Relaxed structures from a DFT study of BF3 adsorbed on hydroxylated monoclinic HfO2(-111), with 2.3 terminal OH, 2.3 bridging OH and 2.3 H2O per nm²

They can include metastable forms and reference structures, such as a clean host or a free molecule. Learned potentials proposed many of the starting structures, and made any amorphous part.

A slab (BF3H24Hf36O84), relaxed in r2SCAN+rVV10 with the first 54 atoms held:
148
Lattice="11.8704 0 0 -4.9449 11.0328 0 0 0 28" pbc="T T F"
H 5.781 0.335 5.001
H 0.175 4.016 5.002
H 6.436 7.677 5
H 2.74 1.61 5.149
H 3.403 8.965 5.148
O 3.085 2.509 5.249
H 2.27 3.106 5.204
H 9.008 5.277 5.155
O -2.521 6.178 5.25
H 8.532 6.772 5.204
O 3.746 9.864 5.249
H 2.93 10.46 5.204
O 6.57 0.337 5.549
O 0.965 4.016 5.55
O 7.226 7.679 5.548
H 7.351 2.435 5.778
H 1.745 6.111 5.779
H -3.86 9.795 5.774
O 7.866 3.129 6.224
O 2.26 6.805 6.224
O -3.345 10.486 6.223
O 10.631 0.476 6.784
O 5.026 4.154 6.785
O -0.58 7.831 6.784
O 4.208 0.469 6.934
O -1.397 4.146 6.936
O 4.867 7.824 6.936
Hf 9.511 2.274 7.338
Hf 3.906 5.952 7.338
Hf -1.699 9.63 7.337
Hf 3.778 2.548 7.42
Hf -1.828 6.225 7.42
Hf 4.438 9.903 7.42
O 8.237 0.675 7.487
O 2.632 4.353 7.487
O -2.974 8.031 7.483
Hf 6.253 0.118 7.598
O 1.75 1.951 7.561
Hf 0.649 3.796 7.598
O 8.016 5.628 7.565
Hf 6.913 7.473 7.598
O 2.41 9.307 7.561
Hf 0.501 0.396 7.899
Hf 6.766 4.074 7.9
Hf 1.161 7.751 7.899
O 5.815 2.093 8.199
O 0.21 5.771 8.199
O 6.476 9.449 8.198
O -0.583 2.231 8.48
O 5.682 5.909 8.48
O 0.077 9.586 8.479
O 8.479 3.11 8.806
O 2.873 6.789 8.806
O -2.731 10.466 8.805
O 3.738 2.856 9.458
O -1.864 6.521 9.459
O 4.403 10.202 9.461
O 6.619 0.158 9.84
O 1.015 3.841 9.838
O 7.281 7.529 9.845
O 0.205 0.286 10.023
O 6.468 3.976 10.025
O 0.862 7.645 10.021
Hf 5.46 2.002 10.361
Hf -0.135 5.667 10.358
Hf 6.116 9.348 10.353
O 4.203 0.413 10.588
Hf -0.267 2.294 10.614
O -1.4 4.09 10.598
Hf 6.001 5.981 10.649
O 4.862 7.771 10.594
Hf 0.393 9.643 10.614
O 9.649 1.679 10.819
Hf 8.505 3.493 10.812
O 4.048 5.365 10.836
Hf 2.908 7.163 10.817
O -1.575 9.035 10.813
Hf -2.693 10.848 10.797
Hf 8.389 0.104 11.035
Hf 2.79 3.78 11.044
Hf -2.811 7.436 11.035
O 1.769 1.806 11.386
O 8.031 5.487 11.396
O 2.43 9.158 11.391
O 7.233 1.942 11.56
O 1.633 5.618 11.572
O -3.988 9.291 11.602
O 4.501 2.918 11.938
O -1.09 6.584 11.94
O 5.184 10.259 11.956
O -0.244 2.654 12.624
O 0.395 9.988 12.62
O 6.041 6.388 12.662
O 8.83 3.551 12.937
O -2.377 10.898 12.915
O 3.243 7.234 12.969
O 8.033 0.009 13.159
O 2.413 3.667 13.192
O -3.153 7.362 13.186
Hf 1.484 1.705 13.511
Hf 2.135 9.065 13.517
Hf 7.73 5.382 13.55
Hf -3.625 9.33 13.716
Hf 7.586 1.964 13.791
O 6.499 3.791 13.849
Hf 2.006 5.649 13.806
O 0.887 7.502 13.826
O 0.245 0.136 13.866
O 5.602 1.398 13.871
O 0.019 5.091 13.933
Hf 4.469 3.227 13.986
Hf -1.125 6.893 13.975
Hf 5.123 10.6 13.972
Hf -1.279 3.512 14.085
O 6.312 8.798 14.087
Hf -0.612 10.868 14.088
Hf 4.98 7.194 14.191
O 4.04 5.263 14.424
O 9.635 1.635 14.454
O -1.623 9.002 14.516
O 3.205 1.604 14.62
O -2.367 5.302 14.625
O 3.878 9.04 14.606
O 0.354 2.617 15.206
O 6.728 6.255 15.16
O 1.032 10.012 15.185
H 1.552 10.72 15.614
H 0.875 3.279 15.688
O 7.259 1.567 15.813
O 1.715 5.52 15.856
O -3.697 9.261 16.028
H 11.021 0.788 16.133
O 5.078 3.037 16.138
O -0.423 6.974 16.141
H 5.884 2.444 16.175
H 0.399 6.381 16.19
H -0.071 7.872 16.233
H -2.745 9.158 16.197
O 5.747 10.908 16.196
H 8.03 1.571 16.386
H 2.5 5.57 16.41
F 5.016 7.127 16.387
H 6.531 10.379 16.412
H 5.373 3.877 16.535
B 6.341 6.402 16.5
H 7.743 8.476 16.455
F 6.108 5.247 17.224
F 7.162 7.255 17.256

A slab (BF3H24Hf36O84), relaxed in r2SCAN+rVV10 with the first 54 atoms held:
148
Lattice="11.8704 0 0 -4.9449 11.0328 0 0 0 28" pbc="T T F"
H 5.781 0.335 5.001
H 0.175 4.016 5.002
H 6.436 7.677 5
H 2.74 1.61 5.149
H 3.403 8.965 5.148
O 3.085 2.509 5.249
H 2.27 3.106 5.204
H 9.008 5.277 5.155
O -2.521 6.178 5.25
H 8.532 6.772 5.204
O 3.746 9.864 5.249
H 2.93 10.46 5.204
O 6.57 0.337 5.549
O 0.965 4.016 5.55
O 7.226 7.679 5.548
H 7.351 2.435 5.778
H 1.745 6.111 5.779
H -3.86 9.795 5.774
O 7.866 3.129 6.224
O 2.26 6.805 6.224
O -3.345 10.486 6.223
O 10.631 0.476 6.784
O 5.026 4.154 6.785
O -0.58 7.831 6.784
O 4.208 0.469 6.934
O -1.397 4.146 6.936
O 4.867 7.824 6.936
Hf 9.511 2.274 7.338
Hf 3.906 5.952 7.338
Hf -1.699 9.63 7.337
Hf 3.778 2.548 7.42
Hf -1.828 6.225 7.42
Hf 4.438 9.903 7.42
O 8.237 0.675 7.487
O 2.632 4.353 7.487
O -2.974 8.031 7.483
Hf 6.253 0.118 7.598
O 1.75 1.951 7.561
Hf 0.649 3.796 7.598
O 8.016 5.628 7.565
Hf 6.913 7.473 7.598
O 2.41 9.307 7.561
Hf 0.501 0.396 7.899
Hf 6.766 4.074 7.9
Hf 1.161 7.751 7.899
O 5.815 2.093 8.199
O 0.21 5.771 8.199
O 6.476 9.449 8.198
O -0.583 2.231 8.48
O 5.682 5.909 8.48
O 0.077 9.586 8.479
O 8.479 3.11 8.806
O 2.873 6.789 8.806
O -2.731 10.466 8.805
O 3.738 2.847 9.457
O -1.862 6.526 9.456
O 4.388 10.182 9.464
O 6.614 0.155 9.837
O 1.017 3.851 9.848
O 7.272 7.514 9.837
O 0.202 0.288 10.02
O 6.466 3.965 10.021
O 0.864 7.646 10.017
Hf 5.46 1.989 10.357
Hf -0.143 5.678 10.364
Hf 6.115 9.351 10.368
O 4.199 0.413 10.614
Hf -0.263 2.292 10.614
O -1.395 4.09 10.601
Hf 6.008 5.962 10.624
O 4.875 7.764 10.64
Hf 0.386 9.644 10.607
O 9.647 1.675 10.794
Hf 8.515 3.477 10.803
O 4.044 5.37 10.826
Hf 2.915 7.17 10.818
O -1.575 9.038 10.804
Hf -2.71 10.838 10.812
Hf 8.396 0.096 11.042
Hf 2.791 3.78 11.038
Hf -2.823 7.452 11.032
O 1.77 1.803 11.389
O 8.049 5.476 11.37
O 2.407 9.154 11.404
O 7.236 1.926 11.566
O 1.651 5.646 11.585
O -3.993 9.283 11.577
O 4.515 2.929 11.928
O -1.104 6.609 11.931
O 5.178 10.294 11.953
O -0.265 2.615 12.622
O 0.381 9.979 12.629
O 6.031 6.245 12.654
O 8.844 3.528 12.927
O -2.419 10.884 12.944
O 3.272 7.316 13.043
O 2.418 3.668 13.164
O -3.195 7.335 13.179
O 3.093 11.005 13.18
Hf 1.465 1.708 13.525
Hf 7.781 5.333 13.505
Hf 2.058 9.081 13.521
Hf 7.581 1.953 13.79
O 0.004 5.089 13.841
Hf 1.988 5.641 13.803
O 0.872 7.489 13.815
Hf -3.65 9.295 13.798
O 0.217 0.13 13.868
O 5.592 1.39 13.863
O 6.511 3.781 13.858
O 6.172 8.758 13.928
Hf 4.467 3.207 13.962
Hf -1.145 6.901 13.968
Hf 5.157 10.657 14.003
Hf -1.254 3.503 14.101
Hf -0.655 10.864 14.095
Hf 5.05 7.079 14.152
O 4.026 5.243 14.443
O 9.62 1.628 14.459
O -1.601 8.963 14.453
O 3.212 1.62 14.622
O -2.359 5.284 14.631
O 3.719 9.172 14.897
O 0.412 2.693 15.154
O 6.75 6.227 15.165
O 0.981 10.049 15.186
H 0.927 3.41 15.582
H 1.5 10.754 15.62
H 7.211 6.894 15.698
O 7.243 1.627 15.825
O 1.611 5.185 15.799
O -3.938 9.052 15.836
O 5.144 3.188 16.143
O -0.418 6.862 16.126
O 5.853 10.563 16.137
H 5.945 2.579 16.187
H 0.334 6.191 16.16
B 3.57 8.579 16.205
H 6.68 9.988 16.189
H 5.493 4.076 16.302
F 4.663 7.574 16.292
H 0.025 7.708 16.287
F 2.398 7.847 16.302
H 8.022 1.616 16.39
H 2.364 5.285 16.391
H -3.14 9.067 16.371
H 5.227 10.248 16.807
F 3.709 9.459 17.258

A slab (BF3H24Hf36O84), relaxed in r2SCAN+rVV10 with the first 54 atoms held:
148
Lattice="11.8704 0 0 -4.9449 11.0328 0 0 0 28" pbc="T T F"
H 5.781 0.335 5.001
H 0.175 4.016 5.002
H 6.436 7.677 5
H 2.74 1.61 5.149
H 3.403 8.965 5.148
O 3.085 2.509 5.249
H 2.27 3.106 5.204
H 9.008 5.277 5.155
O -2.521 6.178 5.25
H 8.532 6.772 5.204
O 3.746 9.864 5.249
H 2.93 10.46 5.204
O 6.57 0.337 5.549
O 0.965 4.016 5.55
O 7.226 7.679 5.548
H 7.351 2.435 5.778
H 1.745 6.111 5.779
H -3.86 9.795 5.774
O 7.866 3.129 6.224
O 2.26 6.805 6.224
O -3.345 10.486 6.223
O 10.631 0.476 6.784
O 5.026 4.154 6.785
O -0.58 7.831 6.784
O 4.208 0.469 6.934
O -1.397 4.146 6.936
O 4.867 7.824 6.936
Hf 9.511 2.274 7.338
Hf 3.906 5.952 7.338
Hf -1.699 9.63 7.337
Hf 3.778 2.548 7.42
Hf -1.828 6.225 7.42
Hf 4.438 9.903 7.42
O 8.237 0.675 7.487
O 2.632 4.353 7.487
O -2.974 8.031 7.483
Hf 6.253 0.118 7.598
O 1.75 1.951 7.561
Hf 0.649 3.796 7.598
O 8.016 5.628 7.565
Hf 6.913 7.473 7.598
O 2.41 9.307 7.561
Hf 0.501 0.396 7.899
Hf 6.766 4.074 7.9
Hf 1.161 7.751 7.899
O 5.815 2.093 8.199
O 0.21 5.771 8.199
O 6.476 9.449 8.198
O -0.583 2.231 8.48
O 5.682 5.909 8.48
O 0.077 9.586 8.479
O 8.479 3.11 8.806
O 2.873 6.789 8.806
O -2.731 10.466 8.805
O 3.738 2.848 9.455
O -1.857 6.535 9.467
O 4.4 10.209 9.452
O 6.617 0.164 9.832
O 1.02 3.859 9.846
O 7.281 7.512 9.846
O 0.198 0.29 10.018
O 6.466 3.977 10.025
O 0.867 7.641 10.027
Hf 5.467 1.991 10.355
Hf -0.148 5.674 10.355
Hf 6.124 9.352 10.356
O 4.201 0.408 10.589
Hf -0.268 2.299 10.613
O -1.404 4.094 10.566
O 4.865 7.768 10.587
Hf 0.393 9.648 10.614
Hf 5.996 5.976 10.656
O 9.657 1.691 10.835
Hf 8.506 3.497 10.811
O 4.03 5.364 10.829
Hf 2.921 7.18 10.806
O -1.558 9.022 10.827
Hf -2.703 10.83 10.806
Hf 8.392 0.114 11.027
Hf 2.796 3.764 11.033
Hf -2.825 7.449 11.05
O 1.761 1.795 11.373
O 8.036 5.491 11.394
O 2.431 9.17 11.38
O 7.233 1.952 11.555
O 1.633 5.63 11.614
O -3.981 9.284 11.565
O 4.499 2.9 11.932
O 5.158 10.261 11.927
O -1.085 6.542 11.977
O -0.219 2.747 12.621
O 0.419 10.019 12.62
O 6.011 6.326 12.669
O 8.851 3.563 12.94
O -2.373 10.888 12.927
O 3.261 7.274 12.96
O 8.036 0.036 13.158
O 2.395 3.653 13.171
O -3.165 7.365 13.191
Hf 1.486 1.69 13.493
Hf 7.738 5.388 13.526
Hf 2.144 9.088 13.503
O 0.217 0.144 13.74
Hf 2.025 5.659 13.705
Hf 7.595 1.988 13.803
O 6.498 3.808 13.834
O 0.909 7.502 13.82
Hf -3.625 9.325 13.802
O 5.62 1.399 13.911
Hf 4.472 3.219 13.969
Hf -1.112 6.921 13.991
O 6.259 8.777 13.974
Hf 5.131 10.621 13.95
Hf -1.26 3.515 14.11
Hf -0.616 10.866 14.09
O 0.11 5.106 14.186
Hf 4.978 7.2 14.219
O 4 5.229 14.344
O 9.652 1.658 14.458
O -1.56 8.972 14.454
O 3.2 1.607 14.61
O -2.35 5.318 14.621
O 3.861 9.097 14.619
O 0.347 2.521 15.207
O 6.7 6.29 15.175
O 1.025 9.991 15.205
H 1.541 10.683 15.655
O 7.305 1.749 15.847
H 0.893 3.067 15.783
H 7.174 6.871 15.782
F 2.04 5.941 15.941
O -3.877 9.305 15.856
O 5.055 3.08 16.131
O 5.841 10.726 16.115
H 11.105 0.606 16.178
H 5.956 2.654 16.224
O -0.497 7.198 16.209
H -0.164 8.11 16.203
H 6.675 10.156 16.18
O 4.083 7.178 16.285
H 8.1 1.742 16.386
H 0.272 6.654 16.44
H 3.828 8.108 16.385
H -3.092 9.304 16.409
H 5 3.899 16.642
B 3.122 6.309 16.948
F 3.693 5.133 17.348
F 2.44 6.973 17.928

A slab (BF3H24Hf36O84), relaxed in r2SCAN+rVV10 with the first 54 atoms held:
148
Lattice="11.8704 0 0 -4.9449 11.0328 0 0 0 28" pbc="T T F"
H 5.781 0.335 5.001
H 0.175 4.016 5.002
H 6.436 7.677 5
H 2.74 1.61 5.149
H 3.403 8.965 5.148
O 3.085 2.509 5.249
H 2.27 3.106 5.204
H 9.008 5.277 5.155
O -2.521 6.178 5.25
H 8.532 6.772 5.204
O 3.746 9.864 5.249
H 2.93 10.46 5.204
O 6.57 0.337 5.549
O 0.965 4.016 5.55
O 7.226 7.679 5.548
H 7.351 2.435 5.778
H 1.745 6.111 5.779
H -3.86 9.795 5.774
O 7.866 3.129 6.224
O 2.26 6.805 6.224
O -3.345 10.486 6.223
O 10.631 0.476 6.784
O 5.026 4.154 6.785
O -0.58 7.831 6.784
O 4.208 0.469 6.934
O -1.397 4.146 6.936
O 4.867 7.824 6.936
Hf 9.511 2.274 7.338
Hf 3.906 5.952 7.338
Hf -1.699 9.63 7.337
Hf 3.778 2.548 7.42
Hf -1.828 6.225 7.42
Hf 4.438 9.903 7.42
O 8.237 0.675 7.487
O 2.632 4.353 7.487
O -2.974 8.031 7.483
Hf 6.253 0.118 7.598
O 1.75 1.951 7.561
Hf 0.649 3.796 7.598
O 8.016 5.628 7.565
Hf 6.913 7.473 7.598
O 2.41 9.307 7.561
Hf 0.501 0.396 7.899
Hf 6.766 4.074 7.9
Hf 1.161 7.751 7.899
O 5.815 2.093 8.199
O 0.21 5.771 8.199
O 6.476 9.449 8.198
O -0.583 2.231 8.48
O 5.682 5.909 8.48
O 0.077 9.586 8.479
O 8.479 3.11 8.806
O 2.873 6.789 8.806
O -2.731 10.466 8.805
O 3.742 2.857 9.459
O -1.867 6.516 9.457
O 4.402 10.216 9.461
O 6.624 0.164 9.838
O 7.279 7.52 9.837
O 1.011 3.835 9.85
O 0.206 0.299 10.024
O 6.466 3.971 10.021
O 0.865 7.648 10.024
Hf 5.462 1.993 10.359
Hf -0.142 5.669 10.361
Hf 6.12 9.357 10.363
O 4.206 0.409 10.579
O -1.398 4.085 10.624
Hf 5.998 5.977 10.616
O 4.861 7.775 10.589
Hf 0.402 9.65 10.617
Hf -0.27 2.299 10.652
O 9.649 1.692 10.834
Hf 8.503 3.487 10.807
O 4.043 5.363 10.819
Hf 2.903 7.169 10.808
O -1.554 9.027 10.816
Hf -2.694 10.824 10.792
Hf 8.395 0.105 11.048
Hf 2.794 3.785 11.041
Hf -2.819 7.453 11.034
O 1.789 1.793 11.377
O 8.024 5.484 11.391
O 2.437 9.167 11.393
O 7.235 1.944 11.572
O 1.63 5.615 11.573
O -3.977 9.3 11.565
O 4.502 2.9 11.944
O -1.109 6.56 11.94
O 5.182 10.291 11.945
O 6.009 6.358 12.623
O 0.428 10.045 12.621
O -0.202 2.641 12.697
O 3.232 7.225 12.935
O -2.354 10.889 12.918
O 8.836 3.561 12.952
O 8.042 0.009 13.198
O 2.423 3.668 13.2
O -3.172 7.378 13.164
Hf 1.547 1.657 13.45
Hf 7.716 5.406 13.512
Hf 2.142 9.057 13.519
O 0.857 7.51 13.72
Hf 7.603 1.973 13.815
O 6.496 3.826 13.812
Hf 2 5.669 13.793
Hf -3.619 9.32 13.806
O 0.272 0.146 13.904
O 6.27 8.77 13.895
O 5.636 1.414 13.961
Hf 4.479 3.229 13.979
O 0.038 5.07 14.017
Hf -1.129 6.93 13.966
Hf 5.144 10.591 13.988
Hf -1.343 3.547 14.122
Hf 4.979 7.191 14.112
Hf -0.593 10.857 14.108
O 4.044 5.265 14.431
O 9.678 1.622 14.454
O -1.574 8.987 14.489
O 3.233 1.602 14.622
O 9.46 5.36 14.588
O 3.884 8.987 14.611
O 6.64 6.343 15.194
O 1.048 9.979 15.193
F 0.572 2.579 15.256
H 7.157 7.052 15.621
H 1.578 10.625 15.685
O 1.892 6.188 15.803
O -3.952 8.956 15.838
O 7.346 1.865 15.866
O 5.163 3.264 16.146
H 0.559 6.563 16.099
O -0.463 6.861 16.129
H 6.01 2.712 16.197
H 6.565 9.858 16.199
O 5.751 10.443 16.162
O -1.132 3.679 16.348
H 5.446 4.177 16.293
H 8.141 1.92 16.404
H -3.174 8.989 16.401
H 10.972 0.26 16.542
H 2.333 5.639 16.457
H -0.445 7.768 16.456
H -1.1 4.622 16.572
B 0.081 2.954 16.682
F -0.174 1.755 17.288
F 1.048 3.691 17.265

A slab (BF3H24Hf36O84), relaxed in r2SCAN+rVV10 with the first 54 atoms held:
148
Lattice="11.8704 0 0 -4.9449 11.0328 0 0 0 28" pbc="T T F"
H 5.781 0.335 5.001
H 0.175 4.016 5.002
H 6.436 7.677 5
H 2.74 1.61 5.149
H 3.403 8.965 5.148
O 3.085 2.509 5.249
H 2.27 3.106 5.204
H 9.008 5.277 5.155
O -2.521 6.178 5.25
H 8.532 6.772 5.204
O 3.746 9.864 5.249
H 2.93 10.46 5.204
O 6.57 0.337 5.549
O 0.965 4.016 5.55
O 7.226 7.679 5.548
H 7.351 2.435 5.778
H 1.745 6.111 5.779
H -3.86 9.795 5.774
O 7.866 3.129 6.224
O 2.26 6.805 6.224
O -3.345 10.486 6.223
O 10.631 0.476 6.784
O 5.026 4.154 6.785
O -0.58 7.831 6.784
O 4.208 0.469 6.934
O -1.397 4.146 6.936
O 4.867 7.824 6.936
Hf 9.511 2.274 7.338
Hf 3.906 5.952 7.338
Hf -1.699 9.63 7.337
Hf 3.778 2.548 7.42
Hf -1.828 6.225 7.42
Hf 4.438 9.903 7.42
O 8.237 0.675 7.487
O 2.632 4.353 7.487
O -2.974 8.031 7.483
Hf 6.253 0.118 7.598
O 1.75 1.951 7.561
Hf 0.649 3.796 7.598
O 8.016 5.628 7.565
Hf 6.913 7.473 7.598
O 2.41 9.307 7.561
Hf 0.501 0.396 7.899
Hf 6.766 4.074 7.9
Hf 1.161 7.751 7.899
O 5.815 2.093 8.199
O 0.21 5.771 8.199
O 6.476 9.449 8.198
O -0.583 2.231 8.48
O 5.682 5.909 8.48
O 0.077 9.586 8.479
O 8.479 3.11 8.806
O 2.873 6.789 8.806
O -2.731 10.466 8.805
O 3.743 2.855 9.454
O -1.854 6.546 9.465
O 4.404 10.223 9.456
O 6.623 0.166 9.833
O 1.02 3.862 9.841
O 7.284 7.517 9.841
O 0.2 0.295 10.02
O 6.468 3.974 10.023
O 0.867 7.644 10.03
Hf 5.47 1.99 10.351
Hf -0.148 5.674 10.361
Hf 6.122 9.355 10.358
O -1.408 4.092 10.548
O 4.201 0.413 10.572
Hf -0.267 2.304 10.615
Hf 6 5.977 10.623
O 4.86 7.772 10.57
Hf 0.397 9.653 10.619
Hf 8.51 3.493 10.814
O 4.038 5.367 10.834
Hf 2.91 7.178 10.809
Hf -2.702 10.846 10.808
O 9.66 1.689 10.852
O -1.551 9.031 10.851
Hf 8.393 0.108 11.043
Hf 2.791 3.774 11.03
Hf -2.819 7.453 11.048
O 1.758 1.812 11.377
O 8.035 5.489 11.391
O 2.434 9.174 11.386
O 7.235 1.944 11.568
O 1.626 5.624 11.62
O -3.974 9.294 11.561
O 4.503 2.896 11.928
O 5.153 10.25 11.939
O -1.111 6.519 11.973
O -0.207 2.786 12.616
O 6.043 6.391 12.625
O 0.45 10.08 12.615
O 8.857 3.571 12.942
O 3.246 7.26 12.935
O -2.364 10.932 12.928
O 8.042 0.024 13.2
O 2.43 3.686 13.168
O -3.168 7.372 13.197
Hf 1.481 1.721 13.513
Hf 7.763 5.4 13.519
Hf 2.149 9.076 13.516
O 0.219 0.16 13.73
O 0.871 7.519 13.723
Hf 7.611 2.004 13.81
O 6.498 3.845 13.791
Hf 2.022 5.662 13.752
Hf -3.606 9.351 13.787
Hf 4.483 3.248 13.945
O 5.632 1.436 13.959
Hf -1.113 6.938 13.992
O 6.287 8.79 13.96
Hf 5.136 10.602 13.972
Hf -1.243 3.518 14.128
Hf 5.001 7.205 14.112
Hf -0.606 10.89 14.082
O 0.111 5.131 14.221
O 4.059 5.294 14.368
O -1.549 9.003 14.403
O 9.651 1.654 14.454
O 3.219 1.648 14.628
O -2.357 5.319 14.627
O 3.887 9.008 14.629
O 0.339 2.532 15.191
O 6.647 6.311 15.197
O 1.008 9.961 15.205
H 0.916 3.139 15.709
H 7.16 6.963 15.697
H 1.535 10.591 15.718
F 2.178 6.506 15.802
O -3.856 9.271 15.841
O 7.306 1.945 15.865
O 5.107 3.312 16.143
O 5.872 10.736 16.111
H 11.155 0.612 16.163
H 5.964 2.768 16.2
O 2.171 4.196 16.224
O -0.633 7.274 16.195
H -0.147 8.113 16.194
H 6.691 10.151 16.186
H 5.36 4.228 16.33
H 8.077 1.95 16.438
H 2.952 3.67 16.444
H -3.069 9.234 16.39
H -0.085 6.644 16.706
B 2.217 5.47 16.894
F 1.047 5.716 17.612
F 3.354 5.677 17.614
